Relaxed point defects in GeSn2O6 (Pbcn)

Each is one defect in a periodic cell, named by the atoms that it adds and removes. Nearby atoms may have rearranged, and its site needn't be the most stable one. Unless it was free, the lattice is the bulk crystal's, which may come from another functional.

One O vacancy (Ge16O95Sn32, charge +2), relaxed in r2SCAN:
143
Lattice="0 -11.1766 0 0 -5.5883 10.133 -13.8569 0 0" pbc="T T T"
O -10.359 -0.664 0.22
O -10.498 -8.953 0.262
O -10.283 -6.156 0.288
O -10.528 -3.382 0.278
O -0.999 -6.158 0.362
O -5.933 -3.348 0.366
O -0.99 -0.554 0.359
O -6.075 -8.986 0.478
O -5.713 -6.212 0.502
O -1.168 -9.074 0.558
O -1.152 -3.483 0.563
O -5.774 -0.68 0.557
Sn -9.335 -10.361 1.055
Sn -11.605 -7.411 1.173
Ge -6.847 -7.389 1.161
Sn -9.192 -4.611 1.163
Sn -11.682 -1.89 1.167
Ge -13.853 -10.335 1.262
Ge -0.011 -4.769 1.266
Ge -6.928 -1.952 1.256
Sn -4.683 -10.21 1.381
Sn -2.245 -7.412 1.366
Sn -4.643 -4.566 1.36
Sn -2.228 -1.808 1.373
O -8.094 -11.823 1.969
O -12.672 -9.078 1.979
O -8.104 -6.369 1.981
O -12.712 -3.514 2.005
O -12.847 -11.732 2.168
O -12.858 -6.161 2.173
O -3.612 -6.166 2.23
O -7.938 -3.345 2.172
O -3.578 -11.733 2.257
O -3.398 -8.923 2.263
O -3.351 -3.331 2.265
O -10.239 -10.593 2.813
O -10.398 -7.876 2.786
O -10.275 -5.047 2.829
O -10.5 -2.237 2.8
O -0.991 -10.616 2.884
O -6.104 -7.893 2.855
O -1.009 -5.05 2.886
O -5.944 -2.23 2.894
O -5.792 -4.911 3.049
O -5.804 -10.484 3.096
O -1.161 -7.7 3.076
O -1.15 -2.101 3.084
Sn -9.167 -12.174 3.697
Sn -11.612 -9.349 3.703
Sn -9.165 -6.56 3.74
Sn -11.61 -3.774 3.711
Ge -13.849 -12.012 3.795
Ge -0.003 -6.433 3.792
Ge -6.928 -3.632 3.802
Sn -4.671 -12.18 3.915
Sn -2.24 -9.355 3.891
Sn -4.703 -6.549 3.891
Sn -2.229 -3.774 3.901
Ge -6.781 -9.258 4.021
O -12.687 -13.275 4.509
O -8.085 -10.439 4.485
O -12.674 -7.685 4.49
O -8.085 -4.897 4.527
O -7.911 -13.401 4.709
O -12.856 -10.614 4.697
O -7.891 -7.843 4.734
O -12.862 -5.036 4.699
O -3.345 -13.422 4.789
O -3.585 -10.61 4.758
O -3.379 -7.818 4.762
O -3.584 -5.023 4.766
O -10.275 -11.715 5.333
O -10.489 -8.927 5.34
O -10.485 -3.333 5.347
O -0.988 -11.733 5.42
O -0.99 -6.155 5.422
O -10.282 -6.144 5.376
O -5.934 -3.346 5.438
O -5.849 -8.908 5.522
O -5.762 -11.852 5.626
O -1.169 -9.071 5.608
O -5.778 -6.269 5.609
O -1.15 -3.495 5.61
Sn -11.614 -12.979 6.223
Sn -9.181 -10.187 6.237
Sn -11.634 -7.41 6.227
Sn -9.18 -4.591 6.247
Ge -0.008 -10.337 6.327
Ge -13.853 -4.757 6.326
Ge -6.919 -13.12 6.35
Sn -2.201 -13.02 6.425
Ge -6.914 -7.507 6.388
Sn -2.251 -7.402 6.42
Sn -4.676 -4.604 6.438
Sn -4.615 -10.223 6.46
O -12.7 -14.656 7.024
O -8.086 -11.854 7.05
O -12.706 -9.074 7.033
O -8.081 -6.256 7.056
O -12.859 -11.732 7.237
O -7.911 -8.937 7.244
O -12.856 -6.141 7.239
O -7.927 -14.515 7.258
O -3.358 -14.518 7.321
O -3.518 -11.745 7.298
O -3.347 -8.925 7.327
O -3.577 -6.14 7.312
O -10.495 -13.418 7.872
O -10.292 -10.621 7.882
O -10.506 -7.863 7.857
O -10.286 -5.034 7.899
O -5.948 -13.391 8.01
O -0.987 -10.615 7.96
O -5.938 -7.804 7.991
O -0.993 -5.025 7.955
O -5.742 -10.483 8.147
O -1.162 -7.677 8.136
O -1.155 -13.283 8.159
O -5.773 -4.88 8.167
Sn -11.645 -14.939 8.737
Sn -9.189 -6.623 8.717
Sn -9.187 -12.147 8.757
Sn -11.642 -9.375 8.752
Ge -6.948 -14.817 8.875
Sn -4.623 -12.137 8.935
Ge -13.854 -12.019 8.867
Ge -6.914 -9.235 8.874
Ge -0.005 -6.424 8.86
Sn -2.237 -14.947 8.967
Sn -2.209 -9.334 8.968
Sn -4.672 -6.556 8.978
O -8.113 -16.095 9.592
O -12.688 -13.283 9.585
O -8.073 -10.505 9.6
O -12.723 -7.713 9.565
O -12.863 -16.204 9.766
O -7.947 -13.414 9.812
O -12.868 -10.63 9.776
O -3.538 -10.606 9.84
O -7.935 -7.834 9.773
O -3.584 -16.191 9.853
O -3.386 -13.434 9.863
O -3.352 -7.82 9.861

One O vacancy (Ge16O95Sn32, charge +1, atomic moments summing to 0.7 μB), loosely relaxed in r2SCAN:
143
Lattice="0 -11.1766 0 0 -5.5883 10.133 -13.8569 0 0" pbc="T T T"
O -10.517 -8.933 0.266
O -10.297 -6.139 0.286
O -10.501 -3.346 0.284
O -10.274 -0.544 0.314
O -6.035 -8.979 0.432
O -0.997 -6.148 0.363
O -5.928 -3.357 0.36
O -0.999 -0.552 0.36
O -5.733 -6.242 0.515
O -1.172 -9.074 0.558
O -1.153 -3.48 0.555
O -5.765 -0.691 0.553
Sn -9.158 -10.168 1.176
Sn -11.61 -7.419 1.166
Ge -6.882 -7.441 1.166
Sn -9.191 -4.611 1.161
Sn -11.614 -1.813 1.169
Ge -13.854 -10.333 1.267
Ge -13.853 -4.751 1.265
Ge -6.927 -1.964 1.26
Sn -4.687 -10.213 1.372
Sn -2.242 -7.41 1.361
Sn -4.658 -4.586 1.36
Sn -2.229 -1.815 1.369
O -8.067 -11.879 2.001
O -12.697 -9.069 1.991
O -8.116 -6.37 1.972
O -12.694 -3.492 1.984
O -12.864 -11.733 2.171
O -12.853 -6.154 2.173
O -3.606 -6.17 2.232
O -7.921 -3.377 2.17
O -3.575 -11.738 2.25
O -3.394 -8.927 2.257
O -3.349 -3.346 2.253
O -10.299 -10.642 2.832
O -10.428 -7.871 2.797
O -10.281 -5.051 2.825
O -10.494 -2.258 2.812
O -1 -10.617 2.889
O -6.086 -7.893 2.853
O -0.998 -5.041 2.886
O -5.922 -2.258 2.89
O -5.796 -10.491 3.091
O -1.165 -7.694 3.078
O -5.791 -4.928 3.053
O -1.156 -2.102 3.085
Sn -9.179 -12.169 3.689
Sn -11.611 -9.366 3.701
Sn -9.173 -6.567 3.729
Sn -11.618 -3.774 3.698
Ge -13.854 -12.014 3.796
Ge -13.854 -6.434 3.793
Ge -6.929 -3.643 3.801
Sn -4.676 -12.18 3.905
Sn -2.243 -9.355 3.892
Sn -4.708 -6.567 3.888
Sn -2.229 -3.776 3.896
Ge -6.827 -9.262 3.971
O -12.693 -13.277 4.511
O -8.099 -10.456 4.498
O -12.675 -7.687 4.502
O -8.089 -4.906 4.525
O -7.914 -13.409 4.702
O -12.866 -10.615 4.707
O -7.907 -7.842 4.724
O -12.864 -5.034 4.7
O -3.348 -13.425 4.784
O -3.585 -10.615 4.76
O -3.377 -7.825 4.767
O -3.581 -5.031 4.756
O -10.497 -3.351 5.347
O -10.273 -11.734 5.354
O -0.994 -11.735 5.422
O -10.499 -8.935 5.355
O -0.992 -6.154 5.422
O -10.29 -6.149 5.365
O -5.93 -3.354 5.427
O -5.875 -8.92 5.487
O -5.767 -11.859 5.617
O -1.167 -9.072 5.61
O -5.781 -6.28 5.606
O -1.154 -3.496 5.611
Sn -11.619 -12.993 6.226
Sn -9.188 -10.195 6.244
Sn -11.621 -7.411 6.242
Sn -9.186 -4.61 6.246
Ge -6.928 -13.128 6.336
Ge -0.004 -10.336 6.332
Ge -13.851 -4.756 6.33
Sn -2.21 -13.015 6.424
Sn -4.637 -10.217 6.449
Ge -6.932 -7.516 6.378
Sn -2.244 -7.409 6.423
Sn -4.673 -4.615 6.424
O -12.703 -14.66 7.042
O -8.087 -11.859 7.049
O -12.703 -9.071 7.048
O -8.099 -6.273 7.062
O -7.924 -14.524 7.233
O -12.866 -11.736 7.234
O -7.909 -8.951 7.235
O -12.863 -6.146 7.239
O -3.356 -14.526 7.312
O -3.538 -11.746 7.297
O -3.349 -8.934 7.32
O -3.571 -6.148 7.306
O -10.5 -13.411 7.873
O -10.295 -10.609 7.893
O -10.498 -7.828 7.888
O -10.301 -5.029 7.89
O -5.94 -13.403 7.984
O -0.994 -10.614 7.959
O -5.935 -7.814 7.976
O -0.996 -5.028 7.957
O -5.751 -10.485 8.145
O -1.157 -7.683 8.142
O -5.759 -4.889 8.145
O -1.163 -13.279 8.156
Sn -11.629 -14.939 8.762
Ge -6.943 -14.828 8.849
Sn -9.193 -12.143 8.76
Sn -11.627 -9.347 8.771
Sn -9.19 -6.562 8.781
Sn -4.646 -12.14 8.941
Ge 0 -12.013 8.866
Ge -6.925 -9.23 8.87
Ge -0.001 -6.423 8.868
Sn -2.237 -14.946 8.965
Sn -2.22 -9.341 8.968
Sn -4.677 -6.561 8.968
O -8.09 -16.087 9.556
O -12.704 -13.274 9.582
O -8.077 -10.503 9.595
O -12.697 -7.683 9.585
O -12.87 -16.2 9.771
O -3.581 -16.195 9.845
O -7.934 -13.405 9.768
O -12.869 -10.612 9.769
O -3.549 -10.613 9.84
O -7.925 -7.832 9.77
O -3.381 -13.428 9.853
O -3.354 -7.82 9.853

One Ge vacancy (Ge15O96Sn32, charge -4), loosely relaxed in r2SCAN:
143
Lattice="0 -11.1766 0 0 -5.5883 10.133 -13.8569 0 0" pbc="T T T"
O -10.432 -8.918 0.247
O -1.136 -0.567 0.164
O -10.3 -6.147 0.315
O -10.508 -3.317 0.299
O -10.22 -0.586 0.321
O -5.951 -8.935 0.366
O -1.005 -6.103 0.358
O -5.946 -3.361 0.362
O -1.21 -8.949 0.53
O -5.778 -6.252 0.548
O -5.799 -0.688 0.53
O -1.163 -3.474 0.565
Sn -9.171 -10.192 1.167
Sn -11.631 -7.455 1.206
Sn -9.211 -4.591 1.173
Sn -11.703 -1.706 1.167
Ge -6.928 -7.519 1.266
Sn -2.227 -7.453 1.324
Ge 0 -4.735 1.266
Ge -6.929 -1.955 1.265
Sn -4.687 -10.193 1.363
Sn -4.645 -4.59 1.358
Sn -2.154 -1.706 1.365
O -8.058 -11.866 2.001
O -12.649 -8.949 2.003
O -8.077 -6.253 1.985
O -12.696 -3.475 1.968
O -3.638 -11.764 2.211
O -7.906 -8.936 2.166
O -12.851 -6.103 2.174
O -3.556 -6.148 2.217
O -7.912 -3.361 2.17
O -3.351 -3.317 2.235
O -3.426 -8.918 2.285
O -12.716 -11.741 2.373
O -10.214 -10.594 2.847
O -10.418 -7.817 2.837
O -10.462 -2.253 2.789
O -5.946 -7.798 2.904
O -10.278 -5 2.851
O -1.002 -5.024 2.885
O -5.93 -2.233 2.902
O -1.171 -10.793 3.017
O -5.789 -10.48 3.077
O -1.199 -7.66 3.1
O -5.749 -4.89 3.072
O -1.123 -2.167 3.072
Sn -11.686 -9.403 3.628
Sn -9.185 -12.161 3.694
Sn -9.168 -6.55 3.702
Sn -11.637 -3.718 3.685
Ge -0.002 -11.975 3.755
Ge -6.935 -9.219 3.802
Ge 0 -6.43 3.772
Ge -6.912 -3.638 3.799
Sn -4.674 -12.143 3.901
Sn -2.196 -9.385 3.865
Sn -4.645 -6.571 3.883
Sn -2.228 -3.748 3.873
O -8.075 -10.492 4.538
O -12.706 -7.678 4.509
O -8.069 -4.899 4.526
O -12.721 -13.306 4.568
O -7.916 -13.413 4.702
O -7.917 -7.821 4.712
O -12.861 -5.018 4.677
O -3.361 -13.412 4.788
O -12.872 -10.616 4.76
O -3.605 -10.604 4.774
O -3.358 -7.844 4.783
O -3.568 -5.017 4.759
O -10.533 -8.979 5.324
O -10.491 -3.357 5.346
O -10.276 -11.769 5.372
O -5.936 -8.946 5.434
O -10.264 -6.169 5.373
O -1.014 -6.141 5.39
O -5.929 -3.362 5.435
O -0.972 -11.785 5.509
O -5.784 -11.871 5.612
O -1.166 -9.091 5.629
O -5.755 -6.284 5.6
O -1.167 -3.503 5.603
Sn -9.203 -10.205 6.227
Sn -11.628 -7.445 6.207
Sn -9.183 -4.616 6.232
Ge -6.938 -13.13 6.335
Sn -11.642 -13.015 6.251
Ge -6.918 -7.542 6.329
Ge -13.849 -4.771 6.312
Ge -0.009 -10.359 6.352
Sn -4.674 -10.203 6.431
Sn -2.215 -7.426 6.413
Sn -4.654 -4.616 6.436
Sn -2.23 -13.034 6.457
O -12.693 -14.679 7.036
O -8.101 -11.873 7.066
O -12.692 -9.092 7.063
O -8.071 -6.284 7.054
O -7.922 -14.535 7.231
O -7.93 -8.951 7.23
O -12.884 -6.196 7.156
O -3.327 -14.564 7.342
O -3.591 -11.756 7.292
O -12.841 -11.728 7.275
O -3.367 -8.944 7.319
O -3.579 -6.18 7.293
O -10.496 -13.433 7.878
O -10.291 -10.606 7.903
O -10.494 -7.826 7.874
O -10.253 -5.016 7.888
O -0.988 -5.029 7.903
O -5.938 -13.409 7.951
O -0.998 -10.607 7.985
O -5.939 -7.825 7.961
O -5.789 -10.486 8.136
O -1.135 -7.715 8.096
O -5.783 -4.903 8.124
O -1.149 -13.266 8.153
Sn -11.66 -14.973 8.799
Sn -9.213 -12.16 8.782
Sn -11.628 -9.336 8.792
Sn -9.184 -6.555 8.763
Ge -6.923 -14.808 8.861
Ge 0 -12.018 8.891
Ge -6.945 -9.226 8.865
Ge -13.855 -6.385 8.91
Sn -2.17 -14.99 9.035
Sn -4.69 -12.138 8.962
Sn -2.219 -9.305 8.979
Sn -4.672 -6.572 8.969
O -12.69 -16.376 9.646
O -8.069 -16.07 9.585
O -12.657 -13.248 9.561
O -8.109 -10.479 9.59
O -12.73 -7.753 9.591
O -3.644 -16.182 9.816
O -7.909 -13.386 9.759
O -3.437 -13.404 9.824
O -12.858 -10.611 9.777
O -3.58 -10.587 9.811
O -7.926 -7.822 9.761
O -3.393 -7.839 9.874

One Ge vacancy (Ge15O96Sn32, charge -3, atomic moments summing to 0.8 μB), loosely relaxed in r2SCAN:
143
Lattice="0 -11.1766 0 0 -5.5883 10.133 -13.8569 0 0" pbc="T T T"
O -1.129 -0.564 0.169
O -10.46 -8.932 0.268
O -10.297 -6.149 0.31
O -10.511 -3.324 0.302
O -10.23 -0.582 0.316
O -5.947 -8.935 0.364
O -1 -6.121 0.36
O -5.943 -3.359 0.362
O -1.19 -8.971 0.527
O -5.775 -6.258 0.548
O -5.793 -0.688 0.533
O -1.161 -3.478 0.56
Sn -9.166 -10.197 1.167
Sn -11.625 -7.444 1.196
Sn -9.204 -4.594 1.172
Sn -11.692 -1.721 1.163
Ge -6.928 -7.524 1.266
Sn -2.234 -7.441 1.334
Ge 0 -4.738 1.266
Ge -6.929 -1.955 1.266
Sn -4.691 -10.197 1.364
Sn -4.652 -4.593 1.359
Sn -2.167 -1.723 1.365
O -8.063 -11.865 2
O -12.668 -8.973 2.003
O -8.08 -6.259 1.985
O -12.699 -3.476 1.972
O -3.624 -11.758 2.217
O -7.91 -8.936 2.168
O -12.854 -6.119 2.172
O -3.56 -6.149 2.223
O -7.916 -3.358 2.171
O -3.349 -3.323 2.233
O -3.397 -8.932 2.263
O -12.726 -11.737 2.366
O -10.228 -10.595 2.842
O -10.44 -7.818 2.837
O -10.281 -5.004 2.845
O -10.476 -2.242 2.793
O -5.939 -7.806 2.9
O -1.001 -5.028 2.884
O -5.93 -2.234 2.9
O -1.147 -10.772 3.005
O -5.785 -10.481 3.079
O -1.181 -7.674 3.089
O -5.754 -4.891 3.073
O -1.128 -2.155 3.073
Sn -9.183 -12.158 3.696
Sn -11.67 -9.398 3.65
Sn -9.169 -6.552 3.702
Sn -11.632 -3.724 3.688
Ge -0.008 -11.979 3.774
Ge -6.933 -9.219 3.802
Ge -0.002 -6.429 3.779
Ge -6.916 -3.636 3.798
Sn -4.676 -12.144 3.9
Sn -2.201 -9.381 3.875
Sn -4.656 -6.566 3.886
Sn -2.232 -3.751 3.875
O -8.079 -10.491 4.534
O -12.704 -7.682 4.506
O -8.073 -4.899 4.524
O -12.718 -13.296 4.559
O -7.918 -13.412 4.702
O -7.918 -7.82 4.708
O -12.862 -5.018 4.678
O -3.359 -13.411 4.784
O -12.873 -10.612 4.757
O -3.6 -10.605 4.774
O -3.354 -7.838 4.774
O -3.569 -5.019 4.762
O -10.526 -8.972 5.332
O -10.492 -3.354 5.347
O -10.279 -11.761 5.369
O -5.936 -8.945 5.433
O -10.269 -6.165 5.369
O -1.012 -6.141 5.393
O -5.93 -3.36 5.433
O -0.975 -11.776 5.501
O -5.78 -11.871 5.613
O -1.165 -9.085 5.631
O -5.757 -6.283 5.603
O -1.166 -3.498 5.602
Sn -11.634 -13.011 6.249
Sn -9.195 -10.206 6.23
Sn -11.624 -7.439 6.212
Sn -9.18 -4.616 6.232
Ge -6.936 -13.13 6.334
Ge -6.921 -7.542 6.33
Ge -13.85 -4.764 6.31
Ge -0.006 -10.351 6.354
Sn -4.676 -10.204 6.431
Sn -2.222 -7.421 6.415
Sn -4.662 -4.616 6.434
Sn -2.233 -13.028 6.452
O -12.694 -14.674 7.034
O -8.098 -11.872 7.063
O -12.692 -9.087 7.064
O -8.074 -6.283 7.053
O -7.922 -14.533 7.232
O -7.929 -8.948 7.232
O -12.883 -6.189 7.162
O -3.333 -14.558 7.334
O -3.586 -11.753 7.297
O -12.845 -11.73 7.271
O -3.367 -8.941 7.317
O -3.576 -6.171 7.297
O -10.5 -13.429 7.887
O -10.29 -10.609 7.901
O -10.496 -7.824 7.878
O -10.258 -5.017 7.888
O -0.987 -5.024 7.905
O -5.937 -13.409 7.954
O -0.997 -10.608 7.983
O -5.938 -7.824 7.961
O -5.784 -10.486 8.139
O -1.139 -7.707 8.104
O -5.779 -4.901 8.129
O -1.152 -13.272 8.158
Sn -11.656 -14.973 8.79
Sn -9.203 -12.157 8.779
Sn -11.624 -9.34 8.79
Sn -9.181 -6.556 8.764
Ge -6.924 -14.808 8.862
Ge -13.854 -12.017 8.884
Ge -6.941 -9.225 8.866
Ge -13.849 -6.39 8.893
Sn -2.188 -14.989 9.013
Sn -4.687 -12.141 8.963
Sn -2.224 -9.312 8.975
Sn -4.675 -6.57 8.968
O -8.073 -16.07 9.585
O -12.673 -13.262 9.571
O -8.105 -10.48 9.589
O -12.727 -7.745 9.589
O -12.709 -16.362 9.658
O -3.631 -16.183 9.821
O -7.915 -13.394 9.764
O -3.414 -13.406 9.825
O -12.858 -10.615 9.778
O -3.577 -10.592 9.818
O -7.925 -7.822 9.763
O -3.382 -7.832 9.869

One Sn vacancy (Ge16O96Sn31, charge -4), loosely relaxed in r2SCAN:
143
Lattice="0 -11.1766 0 0 -5.5883 10.133 -13.8569 0 0" pbc="T T T"
O -10.314 -8.871 0.198
O -10.29 -6.03 0.226
O -1.026 -6.135 0.347
O -10.47 -3.297 0.3
O -1.008 -0.569 0.35
O -10.285 -0.549 0.321
O -5.887 -8.931 0.35
O -5.915 -3.332 0.354
O -1.225 -9.11 0.549
O -5.752 -6.272 0.551
O -1.159 -3.509 0.578
O -5.756 -0.696 0.554
Sn -9.194 -4.671 1.144
Sn -9.23 -10.119 1.191
Sn -11.614 -1.809 1.173
Ge -0.002 -10.338 1.267
Ge -6.917 -7.543 1.268
Ge -13.8 -4.821 1.289
Ge -6.953 -1.952 1.26
Sn -4.678 -10.207 1.363
Sn -2.212 -7.416 1.359
Sn -4.684 -4.611 1.358
Sn -2.218 -1.839 1.368
O -8.088 -11.866 1.987
O -12.79 -9.131 1.966
O -8.033 -6.279 2.006
O -12.711 -3.45 1.967
O -7.925 -3.375 2.149
O -12.914 -11.797 2.159
O -3.581 -11.757 2.233
O -7.829 -8.987 2.152
O -3.576 -6.157 2.232
O -3.369 -8.939 2.253
O -12.86 -6.053 2.267
O -3.388 -3.338 2.256
O -10.323 -10.656 2.819
O -10.292 -7.949 2.812
O -10.515 -2.24 2.831
O -1.064 -10.667 2.887
O -5.901 -7.824 2.9
O -10.218 -4.977 2.872
O -1.077 -5.017 2.909
O -5.952 -2.234 2.896
O -5.753 -10.486 3.09
O -1.188 -7.684 3.1
O -5.763 -4.888 3.083
O -1.177 -2.103 3.106
Sn -11.624 -9.205 3.543
Sn -9.197 -12.145 3.681
Sn -9.223 -6.596 3.674
Sn -11.64 -3.807 3.661
Ge -13.845 -11.995 3.798
Ge -6.923 -9.217 3.803
Ge -13.832 -6.397 3.759
Ge -6.964 -3.647 3.796
Sn -4.699 -12.153 3.892
Sn -2.225 -9.351 3.895
Sn -4.675 -6.558 3.897
Sn -2.249 -3.758 3.911
O -12.712 -13.284 4.51
O -8.084 -10.484 4.513
O -12.708 -7.662 4.533
O -8.08 -4.914 4.549
O -7.933 -13.406 4.696
O -12.869 -10.573 4.661
O -7.893 -7.812 4.706
O -12.886 -4.989 4.735
O -3.376 -13.407 4.782
O -3.568 -10.618 4.771
O -3.363 -7.827 4.792
O -3.588 -5.021 4.782
O -10.516 -3.377 5.32
O -10.269 -11.782 5.362
O -1 -11.731 5.417
O -10.548 -8.986 5.359
O -5.916 -8.944 5.427
O -10.295 -6.173 5.379
O -1.003 -6.134 5.429
O -5.94 -3.349 5.42
O -5.778 -11.867 5.614
O -1.157 -9.075 5.62
O -5.764 -6.284 5.617
O -1.176 -3.48 5.635
Sn -11.626 -13.043 6.223
Sn -9.195 -10.219 6.219
Sn -11.615 -7.456 6.245
Sn -9.218 -4.625 6.246
Ge -6.954 -13.131 6.339
Ge -13.817 -10.342 6.31
Ge -6.946 -7.54 6.327
Sn -2.24 -12.989 6.422
Sn -4.67 -10.196 6.428
Sn -2.217 -7.408 6.434
Ge -13.838 -4.742 6.351
Sn -4.707 -4.616 6.433
O -12.683 -14.683 7.075
O -8.095 -11.88 7.081
O -12.706 -9.077 7.089
O -8.09 -6.281 7.066
O -7.91 -14.558 7.231
O -12.857 -11.74 7.189
O -7.909 -8.955 7.211
O -12.882 -6.184 7.226
O -3.378 -14.537 7.3
O -3.584 -11.743 7.299
O -3.336 -8.948 7.32
O -3.574 -6.159 7.305
O -10.471 -13.415 7.826
O -5.912 -13.427 7.941
O -10.29 -10.605 7.856
O -1.003 -10.648 7.925
O -10.487 -7.821 7.907
O -5.92 -7.826 7.947
O -10.314 -4.992 7.914
O -1.005 -5.036 7.958
O -1.214 -13.27 8.131
O -5.751 -10.476 8.136
O -1.152 -7.69 8.157
O -5.767 -4.907 8.151
Sn -9.233 -12.176 8.822
Sn -11.581 -9.386 8.808
Sn -9.2 -6.503 8.79
Sn -2.243 -14.934 8.949
Sn -11.635 -14.779 8.934
Ge -6.934 -14.816 8.875
Ge -13.817 -12.049 8.872
Ge -6.93 -9.21 8.855
Ge -13.829 -6.422 8.868
Sn -4.693 -12.149 8.961
Sn -2.19 -9.377 8.974
Sn -4.676 -6.574 8.97
O -12.786 -13.285 9.538
O -8.042 -16.087 9.621
O -8.033 -10.459 9.569
O -12.687 -7.689 9.582
O -12.926 -10.563 9.731
O -7.903 -7.784 9.745
O -12.87 -16.216 9.769
O -3.575 -16.205 9.829
O -7.844 -13.38 9.752
O -3.368 -13.405 9.843
O -3.577 -10.605 9.828
O -3.34 -7.831 9.839

One Sn vacancy (Ge16O96Sn31, charge -3, atomic moments summing to 0.8 μB), loosely relaxed in r2SCAN:
143
Lattice="0 -11.1766 0 0 -5.5883 10.133 -13.8569 0 0" pbc="T T T"
O -10.287 -6.053 0.229
O -10.361 -8.868 0.268
O -1.018 -6.137 0.345
O -10.475 -3.315 0.291
O -1.007 -0.572 0.348
O -10.29 -0.549 0.318
O -5.896 -8.932 0.351
O -5.921 -3.336 0.355
O -1.215 -9.107 0.544
O -5.759 -6.273 0.547
O -1.152 -3.51 0.572
O -5.762 -0.693 0.551
Sn -9.206 -10.15 1.201
Sn -9.186 -4.656 1.153
Sn -11.615 -1.816 1.175
Ge -0.008 -10.346 1.264
Ge -6.916 -7.545 1.268
Ge -13.801 -4.819 1.29
Ge -6.946 -1.952 1.263
Sn -4.677 -10.206 1.363
Sn -2.213 -7.414 1.357
Sn -4.684 -4.612 1.359
Sn -2.22 -1.842 1.367
O -12.767 -9.136 1.935
O -8.091 -11.87 1.993
O -8.046 -6.282 1.997
O -12.708 -3.451 1.97
O -12.908 -11.794 2.16
O -3.578 -11.754 2.231
O -7.838 -8.983 2.156
O -3.366 -8.939 2.249
O -3.577 -6.158 2.231
O -7.924 -3.37 2.155
O -12.857 -6.052 2.266
O -3.385 -3.34 2.254
O -10.32 -10.652 2.826
O -10.286 -7.959 2.814
O -10.509 -2.245 2.83
O -1.051 -10.66 2.887
O -5.909 -7.821 2.9
O -10.226 -4.988 2.864
O -1.074 -5.017 2.907
O -5.949 -2.232 2.898
O -5.754 -10.486 3.089
O -1.178 -7.691 3.092
O -5.766 -4.89 3.082
O -1.176 -2.105 3.102
Sn -11.653 -9.237 3.547
Sn -9.196 -12.152 3.694
Sn -9.198 -6.572 3.685
Sn -11.639 -3.806 3.667
Ge -13.848 -12.006 3.797
Ge -6.92 -9.219 3.804
Ge -13.835 -6.396 3.754
Ge -6.953 -3.642 3.798
Sn -4.692 -12.151 3.892
Sn -2.228 -9.352 3.893
Sn -4.676 -6.557 3.897
Sn -2.25 -3.76 3.91
O -12.707 -13.285 4.514
O -8.088 -10.483 4.513
O -12.699 -7.667 4.514
O -8.079 -4.907 4.549
O -7.931 -13.408 4.701
O -12.867 -10.582 4.663
O -7.901 -7.812 4.705
O -12.88 -4.995 4.74
O -3.373 -13.408 4.783
O -3.567 -10.617 4.772
O -3.361 -7.827 4.787
O -3.587 -5.023 4.782
O -10.536 -8.967 5.325
O -10.514 -3.373 5.331
O -10.273 -11.775 5.372
O -0.995 -11.735 5.419
O -5.922 -8.943 5.429
O -10.291 -6.164 5.374
O -0.997 -6.14 5.427
O -5.939 -3.35 5.424
O -5.774 -11.866 5.612
O -1.155 -9.076 5.615
O -5.768 -6.283 5.617
O -1.174 -3.481 5.634
Sn -11.626 -13.04 6.231
Sn -9.195 -10.208 6.217
Sn -11.62 -7.442 6.231
Sn -9.211 -4.618 6.25
Ge -6.944 -13.129 6.337
Ge -13.825 -10.343 6.309
Ge -6.945 -7.538 6.329
Ge -13.843 -4.743 6.348
Sn -2.24 -12.991 6.424
Sn -4.672 -10.197 6.428
Sn -2.22 -7.408 6.431
Sn -4.703 -4.618 6.434
O -12.686 -14.679 7.082
O -8.09 -11.871 7.068
O -12.699 -9.076 7.067
O -8.095 -6.277 7.067
O -7.916 -14.546 7.235
O -12.855 -11.738 7.199
O -7.916 -8.949 7.216
O -12.876 -6.177 7.227
O -3.376 -14.535 7.303
O -3.58 -11.742 7.3
O -3.338 -8.947 7.318
O -3.574 -6.158 7.306
O -10.48 -13.409 7.86
O -5.92 -13.421 7.947
O -10.286 -10.595 7.867
O -0.997 -10.64 7.93
O -10.492 -7.815 7.892
O -5.925 -7.822 7.95
O -10.31 -4.981 7.928
O -1.005 -5.036 7.957
O -1.202 -13.271 8.134
O -5.756 -10.475 8.137
O -1.15 -7.693 8.152
O -5.772 -4.906 8.15
Sn -9.201 -12.158 8.798
Sn -11.598 -9.367 8.791
Sn -9.199 -6.516 8.789
Sn -11.638 -14.806 8.919
Ge -6.932 -14.814 8.873
Ge -13.827 -12.037 8.869
Ge -6.929 -9.21 8.856
Ge -13.835 -6.424 8.863
Sn -2.245 -14.937 8.951
Sn -4.689 -12.148 8.961
Sn -2.197 -9.373 8.972
Sn -4.676 -6.573 8.969
O -12.794 -13.299 9.544
O -8.063 -16.076 9.615
O -8.044 -10.461 9.573
O -12.686 -7.689 9.58
O -12.905 -10.579 9.732
O -12.871 -16.217 9.765
O -3.577 -16.205 9.829
O -7.87 -13.392 9.758
O -3.365 -13.405 9.842
O -3.577 -10.606 9.83
O -7.909 -7.789 9.751
O -3.342 -7.831 9.839
